Relaxed structures from a DFT study of COH adsorbed on Cu(111)

They can include metastable forms and reference structures, such as a clean host or a free molecule. Learned potentials proposed many of the starting structures, and made any amorphous part.

A slab (CCu64HO), relaxed in rev-vdW-DF2 with the first 32 atoms held:
67
Lattice="10.2041 0 0 -5.102 8.837 0 0 0 22.5" pbc="T T F"
Cu 1.276 0.736 6
Cu 3.826 0.736 6
Cu 6.378 0.736 6
Cu 8.929 0.736 6
Cu 0 2.946 6
Cu 2.551 2.946 6
Cu 5.102 2.946 6
Cu 7.653 2.946 6
Cu -1.276 5.155 6
Cu 1.275 5.155 6
Cu 3.826 5.155 6
Cu 6.378 5.155 6
Cu -2.551 7.364 6
Cu 0 7.364 6
Cu 2.551 7.364 6
Cu 5.102 7.364 6
Cu 0 0 8.083
Cu 2.551 0 8.083
Cu 5.102 0 8.083
Cu 7.653 0 8.083
Cu -1.276 2.209 8.083
Cu 1.275 2.209 8.083
Cu 3.826 2.209 8.083
Cu 6.378 2.209 8.083
Cu -2.551 4.418 8.083
Cu 0 4.418 8.083
Cu 2.551 4.418 8.083
Cu 5.102 4.418 8.083
Cu -3.827 6.628 8.083
Cu -1.276 6.628 8.083
Cu 1.276 6.628 8.083
Cu 3.826 6.628 8.083
Cu -0.028 1.491 10.147
Cu 5.075 1.485 10.149
Cu -1.3 3.697 10.139
Cu 1.245 3.698 10.147
Cu 3.796 3.699 10.147
Cu -3.856 8.118 10.148
Cu 2.542 1.478 10.172
Cu 7.61 1.49 10.165
Cu 6.351 3.699 10.152
Cu -2.579 5.907 10.153
Cu -0.037 5.922 10.169
Cu 2.515 5.914 10.152
Cu 5.07 5.91 10.155
Cu -1.3 8.117 10.152
Cu 1.235 8.123 10.152
Cu 3.789 8.121 10.151
Cu 1.238 0.76 12.212
Cu 8.903 0.765 12.211
Cu -0.034 2.965 12.217
Cu 2.512 2.966 12.213
Cu 5.065 2.998 12.202
Cu 7.632 2.99 12.208
Cu -1.326 5.15 12.208
Cu 1.239 5.162 12.212
Cu 3.782 5.179 12.216
Cu 6.33 5.181 12.215
Cu -2.616 7.368 12.205
Cu 2.512 7.386 12.214
Cu 5.057 7.39 12.215
Cu 3.793 0.756 12.302
Cu 6.384 0.83 12.281
Cu -0.08 7.313 12.295
C 0.086 8.792 13.495
O 0.02 8.785 14.822
H 5.555 0.741 15.202

A slab (CCu64HO), relaxed in rev-vdW-DF2 with the first 32 atoms held:
67
Lattice="10.2041 0 0 -5.102 8.837 0 0 0 22.5" pbc="T T F"
Cu 1.276 0.736 6
Cu 3.826 0.736 6
Cu 6.378 0.736 6
Cu 8.929 0.736 6
Cu 0 2.946 6
Cu 2.551 2.946 6
Cu 5.102 2.946 6
Cu 7.653 2.946 6
Cu -1.276 5.155 6
Cu 1.275 5.155 6
Cu 3.826 5.155 6
Cu 6.378 5.155 6
Cu -2.551 7.364 6
Cu 0 7.364 6
Cu 2.551 7.364 6
Cu 5.102 7.364 6
Cu 0 0 8.083
Cu 2.551 0 8.083
Cu 5.102 0 8.083
Cu 7.653 0 8.083
Cu -1.276 2.209 8.083
Cu 1.275 2.209 8.083
Cu 3.826 2.209 8.083
Cu 6.378 2.209 8.083
Cu -2.551 4.418 8.083
Cu 0 4.418 8.083
Cu 2.551 4.418 8.083
Cu 5.102 4.418 8.083
Cu -3.827 6.628 8.083
Cu -1.276 6.628 8.083
Cu 1.276 6.628 8.083
Cu 3.826 6.628 8.083
Cu 2.518 1.492 10.148
Cu 7.619 1.492 10.123
Cu 1.245 3.696 10.144
Cu -0.024 5.905 10.147
Cu 2.523 5.911 10.145
Cu 5.069 5.911 10.148
Cu -0.05 1.487 10.165
Cu 5.088 1.48 10.169
Cu -1.31 3.702 10.157
Cu 3.807 3.693 10.151
Cu 6.363 3.692 10.165
Cu -2.58 5.91 10.153
Cu -3.86 8.12 10.153
Cu -1.306 8.116 10.154
Cu 1.241 8.122 10.162
Cu 3.789 8.136 10.166
Cu 1.23 0.759 12.214
Cu 3.769 0.754 12.214
Cu -0.012 2.99 12.205
Cu 2.517 2.965 12.211
Cu 5.062 2.969 12.224
Cu -1.307 5.207 12.207
Cu 1.243 5.173 12.209
Cu 3.792 5.173 12.211
Cu 6.333 5.195 12.214
Cu -2.601 7.393 12.225
Cu -0.061 7.366 12.207
Cu 2.507 7.351 12.208
Cu 5.06 7.392 12.214
Cu 6.291 0.679 12.298
Cu 8.875 0.768 12.298
Cu 7.658 3.05 12.283
C 7.475 1.581 13.494
O 7.504 1.523 14.82
H 7.974 2.295 15.199
